Relaxed structures: Fm-3m SrTe(100) on P63/mmc MoSe2(0001)

5 cells of SrTe(100) on 12 of MoSe2(0001), with [001] along [11-20]; the film is strained by +3.0% and −0.9% in the plane and −0.1% along its normal. The learned potential PET-MAD placed the film on the substrate, for up to three pairs of terminations. DFT then relaxed up to 6 Å on each side of the interface, with the rest of the substrate held and the rest of the film rigid, and the same atoms of each slab alone.

The strained slab of Fm-3m SrTe(100) alone (30 Sr and 30 Te atoms), relaxed in r2SCAN+rVV10:
60
Lattice="6.6199 0 0 -3.31 17.1991 0 0 0 30.24" pbc="T T F"
Te 3.33 1.215 6.781
Te 0.02 4.656 6.781
Te 3.329 8.097 6.782
Te 0.021 11.536 6.781
Te 3.331 14.976 6.779
Sr 0.02 1.212 6.907
Sr 3.331 4.655 6.907
Sr 0.02 8.093 6.908
Sr 3.331 11.531 6.906
Sr 0.022 14.973 6.907
Sr 3.33 1.212 10.11
Sr 0.019 4.648 10.11
Sr 3.33 8.091 10.112
Sr 0.02 11.532 10.111
Sr 3.329 14.969 10.11
Te 0.019 1.215 10.152
Te 3.329 4.655 10.153
Te 0.02 8.095 10.154
Te 3.329 11.535 10.154
Te 0.019 14.974 10.152
Sr 0.017 1.211 13.453
Te 3.327 1.211 13.453
Te 0.017 4.651 13.453
Sr 3.327 4.651 13.453
Sr 0.017 8.091 13.453
Te 3.327 8.091 13.453
Te 0.017 11.531 13.453
Sr 3.327 11.531 13.453
Sr 0.017 14.971 13.453
Te 3.327 14.971 13.453
Te 0.017 1.211 16.79
Sr 3.327 1.211 16.79
Sr 0.017 4.651 16.79
Te 3.327 4.651 16.79
Te 0.017 8.091 16.79
Sr 3.327 8.091 16.79
Sr 0.017 11.531 16.79
Te 3.327 11.531 16.79
Te 0.017 14.971 16.79
Sr 3.327 14.971 16.79
Sr 0.023 1.217 20.131
Te 3.331 1.215 20.088
Te 0.021 4.655 20.088
Sr 3.333 4.657 20.131
Sr 0.023 8.096 20.131
Te 3.331 8.095 20.088
Te 0.021 11.534 20.088
Sr 3.333 11.536 20.131
Sr 0.023 14.976 20.131
Te 3.331 14.974 20.088
Sr 3.33 1.215 23.336
Sr 0.02 4.654 23.336
Sr 3.33 8.094 23.336
Sr 0.02 11.534 23.336
Sr 3.33 14.974 23.336
Te 0.019 1.216 23.462
Te 3.329 4.656 23.462
Te 0.019 8.096 23.462
Te 3.329 11.536 23.462
Te 0.019 14.976 23.462
